Relaxed structures: amorphous Si0.6Y0.4O1.31N0.33 on 4H-SiC

The learned potential PET-MAD made the insulator by melting and quenching. DFT then relaxed each cell, the stacks only partly.

A periodic stack with two interfaces, and hydrogen caps where the channel is cut (C120H24N16O60Si144Y16), relaxed in r2SCAN:
380
Lattice="9.2284 5.328 0 -9.2284 5.328 0 0 0 45.3289" pbc="T T T"
Si 3.084 5.328 0.018
Si -0.041 10.617 0.039
Si 4.587 2.679 0.118
Si 6.152 5.314 0.074
Si -3.08 5.324 0.306
C 0.013 7.104 0.497
C -3.066 1.784 0.588
C -0.02 1.752 0.644
C -4.634 4.436 0.57
C -1.529 4.438 0.606
C 1.547 4.418 0.604
C -7.673 4.466 0.596
C -3.087 7.101 0.633
C 3.062 7.116 0.553
C -1.56 9.729 0.649
C 3.066 1.79 0.678
C 4.606 4.452 0.718
Si 0.011 7.108 2.445
Si -3.072 1.774 2.494
Si -0.005 1.766 2.514
Si 3.064 1.78 2.538
Si -7.687 4.444 2.485
Si -4.626 4.435 2.523
Si -1.531 4.439 2.536
Si 1.545 4.438 2.5
Si -3.073 7.108 2.548
Si 3.068 7.105 2.467
Si -1.539 9.757 2.515
Si 4.608 4.445 2.555
C -1.538 0.888 3.142
C 1.538 0.888 3.142
C -6.152 3.552 3.142
C -3.076 3.552 3.142
C 0 3.552 3.142
C 3.076 3.552 3.142
C 6.152 3.552 3.142
C -4.614 6.216 3.142
C -1.538 6.216 3.142
C 1.538 6.216 3.142
C 4.614 6.216 3.142
C 0 8.88 3.142
Si -1.538 0.888 5.036
Si 1.538 0.888 5.036
Si -6.152 3.552 5.036
Si -3.076 3.552 5.036
Si 0 3.552 5.036
Si 3.076 3.552 5.036
Si 6.152 3.552 5.036
Si -4.614 6.216 5.036
Si -1.538 6.216 5.036
Si 1.538 6.216 5.036
Si 4.614 6.216 5.036
Si 0 8.88 5.036
C -3.076 1.776 5.666
C 0 1.776 5.666
C 3.076 1.776 5.666
C -7.69 4.44 5.666
C -4.614 4.44 5.666
C -1.538 4.44 5.666
C 1.538 4.44 5.666
C 4.614 4.44 5.666
C 7.69 4.44 5.666
C -3.076 7.104 5.666
C 0 7.104 5.666
C 3.076 7.104 5.666
Si -3.076 1.776 7.554
Si 0 1.776 7.554
Si 3.076 1.776 7.554
Si -7.69 4.44 7.554
Si -4.614 4.44 7.554
Si -1.538 4.44 7.554
Si 1.538 4.44 7.554
Si 4.614 4.44 7.554
Si 7.69 4.44 7.554
Si -3.076 7.104 7.554
Si 0 7.104 7.554
Si 3.076 7.104 7.554
C 0 0 8.178
C -4.614 2.664 8.178
C -1.538 2.664 8.178
C 1.538 2.664 8.178
C 4.614 2.664 8.178
C -6.152 5.328 8.178
C -3.076 5.328 8.178
C 0 5.328 8.178
C 3.076 5.328 8.178
C 6.152 5.328 8.178
C -1.538 7.992 8.178
C 1.538 7.992 8.178
Si 0 0 10.071
Si -4.614 2.664 10.071
Si -1.538 2.664 10.071
Si 1.538 2.664 10.071
Si 4.614 2.664 10.071
Si -6.152 5.328 10.071
Si -3.076 5.328 10.071
Si 0 5.328 10.071
Si 3.076 5.328 10.071
Si 6.152 5.328 10.071
Si -1.538 7.992 10.071
Si 1.538 7.992 10.071
C -3.076 1.776 10.702
C 0 1.776 10.702
C 3.076 1.776 10.702
C -7.69 4.44 10.702
C -4.614 4.44 10.702
C -1.538 4.44 10.702
C 1.538 4.44 10.702
C 4.614 4.44 10.702
C 7.69 4.44 10.702
C -3.076 7.104 10.702
C 0 7.104 10.702
C 3.076 7.104 10.702
H -3.076 1.776 11.772
H 0 1.776 11.772
H 3.076 1.776 11.772
H -7.69 4.44 11.772
H -4.614 4.44 11.772
H -1.538 4.44 11.772
H 1.538 4.44 11.772
H 4.614 4.44 11.772
H 7.69 4.44 11.772
H -3.076 7.104 11.772
H 0 7.104 11.772
H 3.076 7.104 11.772
H -3.076 1.776 15.632
H 0 1.776 15.632
H 3.076 1.776 15.632
H -7.69 4.44 15.632
H -4.614 4.44 15.632
H -1.538 4.44 15.632
H 1.538 4.44 15.632
H 4.614 4.44 15.632
H 7.69 4.44 15.632
H -3.076 7.104 15.632
H 0 7.104 15.632
H 3.076 7.104 15.632
C -3.076 1.776 16.702
C 0 1.776 16.702
C 3.076 1.776 16.702
C -7.69 4.44 16.702
C -4.614 4.44 16.702
C -1.538 4.44 16.702
C 1.538 4.44 16.702
C 4.614 4.44 16.702
C 7.69 4.44 16.702
C -3.076 7.104 16.702
C 0 7.104 16.702
C 3.076 7.104 16.702
Si 0 0 17.333
Si -4.614 2.664 17.333
Si -1.538 2.664 17.333
Si 1.538 2.664 17.333
Si 4.614 2.664 17.333
Si -6.152 5.328 17.333
Si -3.076 5.328 17.333
Si 0 5.328 17.333
Si 3.076 5.328 17.333
Si 6.152 5.328 17.333
Si -1.538 7.992 17.333
Si 1.538 7.992 17.333
C 0 0 19.227
C -4.614 2.664 19.227
C -1.538 2.664 19.227
C 1.538 2.664 19.227
C 4.614 2.664 19.227
C -6.152 5.328 19.227
C -3.076 5.328 19.227
C 0 5.328 19.227
C 3.076 5.328 19.227
C 6.152 5.328 19.227
C -1.538 7.992 19.227
C 1.538 7.992 19.227
Si -3.076 1.776 19.85
Si 0 1.776 19.85
Si 3.076 1.776 19.85
Si -7.69 4.44 19.85
Si -4.614 4.44 19.85
Si -1.538 4.44 19.85
Si 1.538 4.44 19.85
Si 4.614 4.44 19.85
Si 7.69 4.44 19.85
Si -3.076 7.104 19.85
Si 0 7.104 19.85
Si 3.076 7.104 19.85
C -3.076 1.776 21.738
C 0 1.776 21.738
C 3.076 1.776 21.738
C -7.69 4.44 21.738
C -4.614 4.44 21.738
C -1.538 4.44 21.738
C 1.538 4.44 21.738
C 4.614 4.44 21.738
C 7.69 4.44 21.738
C -3.076 7.104 21.738
C 0 7.104 21.738
C 3.076 7.104 21.738
Si -1.538 0.888 22.369
Si 1.538 0.888 22.369
Si -6.152 3.552 22.369
Si -3.076 3.552 22.369
Si 0 3.552 22.369
Si 3.076 3.552 22.369
Si 6.152 3.552 22.369
Si -4.614 6.216 22.369
Si -1.538 6.216 22.369
Si 1.538 6.216 22.369
Si 4.614 6.216 22.369
Si 0 8.88 22.369
C -1.538 0.888 24.262
C 1.538 0.888 24.262
C -6.152 3.552 24.262
C -3.076 3.552 24.262
C 0 3.552 24.262
C 3.076 3.552 24.262
C 6.152 3.552 24.262
C -4.614 6.216 24.262
C -1.538 6.216 24.262
C 1.538 6.216 24.262
C 4.614 6.216 24.262
C 0 8.88 24.262
Si -3.079 1.778 24.913
Si -0.004 1.77 24.88
Si 3.074 1.78 24.897
Si -7.681 4.436 24.902
Si -4.619 4.434 24.91
Si -1.539 4.446 24.872
Si 1.539 4.44 24.899
Si 4.619 4.443 24.908
Si -3.072 7.107 24.869
Si -0.001 7.095 24.906
Si 3.081 7.106 24.88
Si -1.533 9.76 24.906
C -1.549 4.457 26.748
C -3.067 7.109 26.726
C 3.082 7.102 26.743
C -3.079 1.788 26.834
C -0.01 1.768 26.75
C 3.073 1.799 26.795
C -7.659 4.429 26.789
C -4.622 4.438 26.823
C 1.543 4.432 26.802
C 4.632 4.454 26.824
C 0.006 7.068 26.822
C -1.512 9.742 26.791
Si -1.527 2.693 27.345
Si -3.085 5.347 27.332
Si 1.514 2.647 27.377
Si -9.191 5.313 27.413
Si -0.012 5.274 27.446
Si 3.082 5.341 27.399
Si -4.593 7.997 27.372
Si -1.523 7.96 27.443
Si 1.545 7.971 27.37
Si 6.209 5.322 27.455
Si -6.156 5.367 27.474
Si 4.583 7.986 27.481
O 1.302 2.623 29.026
O -1.432 2.89 29.003
O -9.066 5.277 29.009
O -3.139 5.544 29.011
O 3.058 5.55 29.04
O 1.621 7.764 29.028
O -4.386 7.901 29.009
O -0.075 4.979 29.092
O 6.396 5.361 29.067
O -6.109 5.544 29.08
N -1.597 7.78 29.184
N 4.411 7.93 29.243
Si -3.08 7.125 29.655
Si 2.991 7.06 29.709
Si 0.031 3.284 29.939
Y -1.034 9.618 30.402
Y -2.788 1.726 30.461
Y -4.71 4.682 30.518
O -0.456 1.96 30.968
Y 0.238 6.342 30.987
Y 2.086 1.628 31.09
O 0.951 4.016 31.098
O -3.35 6.912 31.217
O 2.496 6.945 31.251
O -6.438 4.958 31.685
O 6.796 5.366 31.743
O -3.863 3.162 31.862
O 3.428 3.029 32.089
N -0.084 8.389 32.146
Y 5.464 3.338 32.812
O -0.331 5.308 32.803
Y 2.265 8.635 33.026
Y 1.944 4.154 33.249
Y -1.004 0.885 33.337
O 1.11 1.797 33.255
Si -3.745 3.075 33.498
Si -0.605 8.565 33.787
N -2.172 2.561 33.955
O -1.846 9.583 33.999
N 4.131 7.602 34.139
O 4.425 4.823 34.215
N -3.536 4.614 34.314
Si -0.282 5.848 34.328
N -6.318 5.45 34.527
N 1.387 6.09 34.539
O -1.163 7.203 34.494
O -4.23 7.324 34.527
O 0.723 9.141 34.567
Si 1.872 1.474 34.706
Si -4.674 5.772 34.837
Si -2.154 3.853 35.076
Si 4.399 6.249 35.096
N 2.305 3.004 35.352
N -0.821 4.759 35.534
O 0.694 1.011 35.814
O 5.84 6.153 35.989
Y 4.348 3.539 36.118
Si 1.763 6.196 36.161
N 3.413 5.857 36.447
Y -7.321 4.419 36.455
O -4.746 5.555 36.472
O -2.286 3.136 36.59
Y 0.533 3.095 36.864
O 1.442 7.65 36.895
Si -2.795 1.729 37.189
O 1.064 5.278 37.395
O -3.406 7.608 37.387
O -1.522 0.939 37.8
Si -4.289 6.354 37.8
Y -1.138 5.756 37.995
O -5.809 3.632 38.065
O -3.813 2.207 38.401
O -5.773 6.769 38.401
Y 2.933 6.8 38.541
N -3.41 5.157 38.695
O -0.658 3.776 38.839
Si -4.413 3.717 38.887
O -0.021 9.78 39.007
O 1.572 2.672 39.27
Si 7.922 5.514 39.264
O 3.883 3.886 39.404
O -0.848 7.298 39.55
Si 3.27 2.364 39.793
N 6.567 4.746 39.848
Si 0.078 2.844 39.946
Si 0.228 8.444 39.941
O 1.726 7.885 40.109
O -0.666 1.412 40.154
Si 4.962 4.857 40.239
O 4.093 6.235 40.449
O -4.347 6.989 40.383
Si -3.724 5.436 40.48
N -4.626 3.99 40.566
O 2.768 2.136 41.368
O 0.085 3.542 41.414
O -2.481 5.713 41.434
Y -2.365 7.859 41.491
O -0.281 8.897 41.48
O 4.929 4.088 41.709
O -7.725 5.332 41.908
Y 3.435 7.908 41.883
Si -6.992 6.618 42.617
Si 0.656 9.499 42.709
Si 0.05 3.44 43.005
Si 4.652 4.385 43.239
N 1.604 8.309 43.441
N 1.391 2.475 43.586
O -4.585 2.689 43.633
O -1.754 7.914 43.621
O -1.308 2.777 43.671
O 0.1 4.952 43.663
O 3.311 5.213 43.681
O -6.035 5.76 43.685
O 4.572 2.863 43.821
O 5.954 5.191 43.781
O -0.182 10.435 43.754
Si 1.558 8.053 45.128
Si -1.559 7.973 45.2
Si 4.62 7.969 45.22
Si -1.525 2.643 45.295
Si 1.527 2.611 45.323
Si 0.035 5.309 45.267
Si -6.152 5.401 45.292

A periodic stack with two interfaces, and hydrogen caps where the channel is cut (C120H24N16O60Si144Y16), relaxed in r2SCAN:
380
Lattice="9.2284 5.328 0 -9.2284 5.328 0 0 0 45.4837" pbc="T T T"
Si 0.021 0.033 0.007
Si -1.512 2.642 0.075
Si 1.528 2.674 0.103
Si 6.141 5.336 0.084
Si 3.082 5.351 0.104
Si -4.628 7.96 0.083
C -1.518 4.45 0.529
C -0.004 7.128 0.524
C -4.633 4.438 0.606
C -7.686 4.469 0.639
C 1.542 4.46 0.609
C 7.694 4.453 0.589
C -3.086 7.066 0.627
C 3.06 7.144 0.596
C -3.075 1.784 0.664
C 0.01 1.778 0.713
C 3.059 1.779 0.666
C 4.613 4.423 0.667
Si -3.076 1.78 2.535
Si -7.688 4.445 2.518
Si -4.618 4.437 2.504
Si 1.532 4.447 2.51
Si 4.614 4.431 2.544
Si -1.532 4.45 2.468
Si -6.157 7.099 2.54
Si -3.074 7.088 2.51
Si 0 7.104 2.458
Si 3.069 7.119 2.506
Si -1.533 9.769 2.505
Si 0.003 1.772 2.557
C -1.538 0.888 3.142
C 1.538 0.888 3.142
C -6.152 3.552 3.142
C -3.076 3.552 3.142
C 0 3.552 3.142
C 3.076 3.552 3.142
C 6.152 3.552 3.142
C -4.614 6.216 3.142
C -1.538 6.216 3.142
C 1.538 6.216 3.142
C 4.614 6.216 3.142
C 0 8.88 3.142
Si -1.538 0.888 5.036
Si 1.538 0.888 5.036
Si -6.152 3.552 5.036
Si -3.076 3.552 5.036
Si 0 3.552 5.036
Si 3.076 3.552 5.036
Si 6.152 3.552 5.036
Si -4.614 6.216 5.036
Si -1.538 6.216 5.036
Si 1.538 6.216 5.036
Si 4.614 6.216 5.036
Si 0 8.88 5.036
C -3.076 1.776 5.666
C 0 1.776 5.666
C 3.076 1.776 5.666
C -7.69 4.44 5.666
C -4.614 4.44 5.666
C -1.538 4.44 5.666
C 1.538 4.44 5.666
C 4.614 4.44 5.666
C 7.69 4.44 5.666
C -3.076 7.104 5.666
C 0 7.104 5.666
C 3.076 7.104 5.666
Si -3.076 1.776 7.554
Si 0 1.776 7.554
Si 3.076 1.776 7.554
Si -7.69 4.44 7.554
Si -4.614 4.44 7.554
Si -1.538 4.44 7.554
Si 1.538 4.44 7.554
Si 4.614 4.44 7.554
Si 7.69 4.44 7.554
Si -3.076 7.104 7.554
Si 0 7.104 7.554
Si 3.076 7.104 7.554
C 0 0 8.178
C -4.614 2.664 8.178
C -1.538 2.664 8.178
C 1.538 2.664 8.178
C 4.614 2.664 8.178
C -6.152 5.328 8.178
C -3.076 5.328 8.178
C 0 5.328 8.178
C 3.076 5.328 8.178
C 6.152 5.328 8.178
C -1.538 7.992 8.178
C 1.538 7.992 8.178
Si 0 0 10.071
Si -4.614 2.664 10.071
Si -1.538 2.664 10.071
Si 1.538 2.664 10.071
Si 4.614 2.664 10.071
Si -6.152 5.328 10.071
Si -3.076 5.328 10.071
Si 0 5.328 10.071
Si 3.076 5.328 10.071
Si 6.152 5.328 10.071
Si -1.538 7.992 10.071
Si 1.538 7.992 10.071
C -3.076 1.776 10.702
C 0 1.776 10.702
C 3.076 1.776 10.702
C -7.69 4.44 10.702
C -4.614 4.44 10.702
C -1.538 4.44 10.702
C 1.538 4.44 10.702
C 4.614 4.44 10.702
C 7.69 4.44 10.702
C -3.076 7.104 10.702
C 0 7.104 10.702
C 3.076 7.104 10.702
H -3.076 1.776 11.772
H 0 1.776 11.772
H 3.076 1.776 11.772
H -7.69 4.44 11.772
H -4.614 4.44 11.772
H -1.538 4.44 11.772
H 1.538 4.44 11.772
H 4.614 4.44 11.772
H 7.69 4.44 11.772
H -3.076 7.104 11.772
H 0 7.104 11.772
H 3.076 7.104 11.772
H -3.076 1.776 15.632
H 0 1.776 15.632
H 3.076 1.776 15.632
H -7.69 4.44 15.632
H -4.614 4.44 15.632
H -1.538 4.44 15.632
H 1.538 4.44 15.632
H 4.614 4.44 15.632
H 7.69 4.44 15.632
H -3.076 7.104 15.632
H 0 7.104 15.632
H 3.076 7.104 15.632
C -3.076 1.776 16.702
C 0 1.776 16.702
C 3.076 1.776 16.702
C -7.69 4.44 16.702
C -4.614 4.44 16.702
C -1.538 4.44 16.702
C 1.538 4.44 16.702
C 4.614 4.44 16.702
C 7.69 4.44 16.702
C -3.076 7.104 16.702
C 0 7.104 16.702
C 3.076 7.104 16.702
Si 0 0 17.333
Si -4.614 2.664 17.333
Si -1.538 2.664 17.333
Si 1.538 2.664 17.333
Si 4.614 2.664 17.333
Si -6.152 5.328 17.333
Si -3.076 5.328 17.333
Si 0 5.328 17.333
Si 3.076 5.328 17.333
Si 6.152 5.328 17.333
Si -1.538 7.992 17.333
Si 1.538 7.992 17.333
C 0 0 19.227
C -4.614 2.664 19.227
C -1.538 2.664 19.227
C 1.538 2.664 19.227
C 4.614 2.664 19.227
C -6.152 5.328 19.227
C -3.076 5.328 19.227
C 0 5.328 19.227
C 3.076 5.328 19.227
C 6.152 5.328 19.227
C -1.538 7.992 19.227
C 1.538 7.992 19.227
Si -3.076 1.776 19.85
Si 0 1.776 19.85
Si 3.076 1.776 19.85
Si -7.69 4.44 19.85
Si -4.614 4.44 19.85
Si -1.538 4.44 19.85
Si 1.538 4.44 19.85
Si 4.614 4.44 19.85
Si 7.69 4.44 19.85
Si -3.076 7.104 19.85
Si 0 7.104 19.85
Si 3.076 7.104 19.85
C -3.076 1.776 21.738
C 0 1.776 21.738
C 3.076 1.776 21.738
C -7.69 4.44 21.738
C -4.614 4.44 21.738
C -1.538 4.44 21.738
C 1.538 4.44 21.738
C 4.614 4.44 21.738
C 7.69 4.44 21.738
C -3.076 7.104 21.738
C 0 7.104 21.738
C 3.076 7.104 21.738
Si -1.538 0.888 22.369
Si 1.538 0.888 22.369
Si -6.152 3.552 22.369
Si -3.076 3.552 22.369
Si 0 3.552 22.369
Si 3.076 3.552 22.369
Si 6.152 3.552 22.369
Si -4.614 6.216 22.369
Si -1.538 6.216 22.369
Si 1.538 6.216 22.369
Si 4.614 6.216 22.369
Si 0 8.88 22.369
C -1.538 0.888 24.262
C 1.538 0.888 24.262
C -6.152 3.552 24.262
C -3.076 3.552 24.262
C 0 3.552 24.262
C 3.076 3.552 24.262
C 6.152 3.552 24.262
C -4.614 6.216 24.262
C -1.538 6.216 24.262
C 1.538 6.216 24.262
C 4.614 6.216 24.262
C 0 8.88 24.262
Si -0.003 1.776 24.903
Si 3.072 1.78 24.879
Si -4.602 4.437 24.874
Si -1.54 4.432 24.901
Si 1.532 4.439 24.927
Si 4.613 4.444 24.874
Si -3.077 7.099 24.886
Si 0.001 7.104 24.892
Si 3.076 7.095 24.892
Si 6.152 7.096 24.865
Si -1.533 9.768 24.92
Si 1.536 9.766 24.906
C 3.069 1.789 26.75
C -4.577 4.425 26.74
C 6.14 7.076 26.718
C -0.018 1.772 26.802
C -7.681 4.439 26.798
C -1.542 4.409 26.799
C 4.607 4.437 26.754
C -3.08 7.099 26.771
C 0.002 7.103 26.752
C 3.078 7.078 26.78
C 1.517 4.428 26.894
C -1.529 9.766 26.867
Si 4.609 2.663 27.325
Si -6.104 5.321 27.344
Si 4.611 7.987 27.329
Si -1.588 2.622 27.403
Si 1.528 2.613 27.448
Si -3.056 5.323 27.412
Si 3.077 5.312 27.425
Si 6.133 5.326 27.406
Si -0.052 5.352 27.444
Si -1.522 7.966 27.415
Si 1.546 7.98 27.426
Si -9.198 5.334 27.459
O -5.849 5.422 28.896
O -1.853 2.416 29.04
O -4.477 2.608 28.962
O 4.622 2.875 29.008
O -1.532 7.811 29.038
O 1.62 7.882 29.012
O 0.107 0.166 29.105
O 1.514 2.395 29.097
O 3.204 5.137 29.139
O -2.886 5.475 29.072
O -0.269 5.514 29.068
N 5.869 5.442 29.168
Si 4.609 4.392 29.705
Si 5.985 7.12 29.668
Si -1.604 6.411 29.929
Si 0.835 1.254 30.076
Y -4.759 6.137 30.499
Y 1.524 6.567 30.637
O -7.193 5.796 30.951
O -2.821 6.818 31.061
O -3.496 2.036 31.239
O -0.535 6.414 31.239
O 0.035 1.923 31.273
O 4.559 4.02 31.268
O -5.409 4.01 31.533
Si -6.997 4.464 31.863
O 1.225 8.564 31.878
Si 4.51 7.875 32.239
O 1.495 4.727 32.35
N 3.238 6.767 32.321
O -5.086 7.12 32.74
Si 4.647 3.344 32.774
Y -1.702 6.97 32.975
Y 0.726 2.814 33.052
Si 2.658 5.487 33.233
O -6.95 4.974 33.42
O -3.094 8.735 33.41
N -4.118 3.094 33.681
O 3.667 4.275 33.675
O -2.614 5.156 33.754
O -1.217 2.789 33.891
Si -2.598 3.553 34.151
O -0.535 8.392 34.221
Y 1.587 8.295 34.269
Y -4.912 5.305 34.356
O 1.88 6.082 34.571
Y 7.286 4.469 35.016
O 1.646 3.072 35.258
O 5.352 5.517 35.506
O -6.018 3.756 35.712
O -2.748 3.657 35.897
O -0.926 5.532 35.944
O -3.565 6.296 36.05
O -6.439 6.164 36.196
Y 1.087 4.995 36.325
Si 2.509 2.417 36.471
O 4.021 3.225 36.527
Si -2.41 5.221 36.467
Si 4.409 4.907 36.647
O 0.865 9.546 36.581
Si -6.782 4.621 36.822
O 8.108 5.818 36.765
O -1.567 8.676 37.102
O 3.052 5.568 37.212
Y -2.713 1.845 37.48
Si -0.485 9.837 37.56
O 1.703 2.687 37.828
O 5.465 4.937 37.904
Y -3.452 7.758 37.895
N -2.572 5.152 38.183
O -6.414 4.504 38.349
O 0.194 5.383 38.404
Si -1.198 4.558 38.923
O 4.977 7.562 38.893
O -4.947 6.572 39.092
N -1.165 2.851 39.191
N -0.063 10.123 39.157
Y -4.589 4.336 39.456
Y 1.027 1.528 39.619
Y 4.082 5.644 39.557
O 5.036 3.5 39.931
Si 0.588 5.906 39.953
O 1.976 5.196 40.341
N 0.417 7.445 40.43
Si -5.003 7.49 40.43
Si 0.084 9.097 40.518
N -0.818 4.966 40.618
O 2.699 2.444 40.906
Si -1.167 3.236 40.919
O -1.289 9.037 41.398
O 1.284 9.908 41.462
N 0.062 2.342 41.63
O -4.883 4.244 41.605
O -2.592 3.189 41.696
N 4.552 5.55 41.689
N -4.021 6.915 41.669
Y 5.986 3.793 42.185
Y -1.063 6.663 42.294
Y 1.936 4.29 42.37
Si -3.801 3.734 42.678
Si -7.634 4.639 43.078
Si -4.678 6.243 43.072
Si 0.025 1.843 43.228
Si 4.604 6.194 43.181
N 0.245 5.389 43.554
N -3.371 5.175 43.658
N -6.181 5.455 43.674
N 4.77 7.828 43.716
N 0.253 0.217 43.755
O -1.818 8.02 43.834
O 1.521 8.451 43.775
O -1.331 2.412 43.944
O 1.361 2.651 43.916
O 3.262 5.447 43.931
O 5.906 5.374 43.921
O -4.699 7.759 43.919
Si 0.051 5.356 45.24
Si -3.095 5.279 45.412
Si -1.588 7.994 45.438
Si 1.518 8.068 45.413
Si -4.597 2.67 45.469
Si -6.164 5.357 45.458
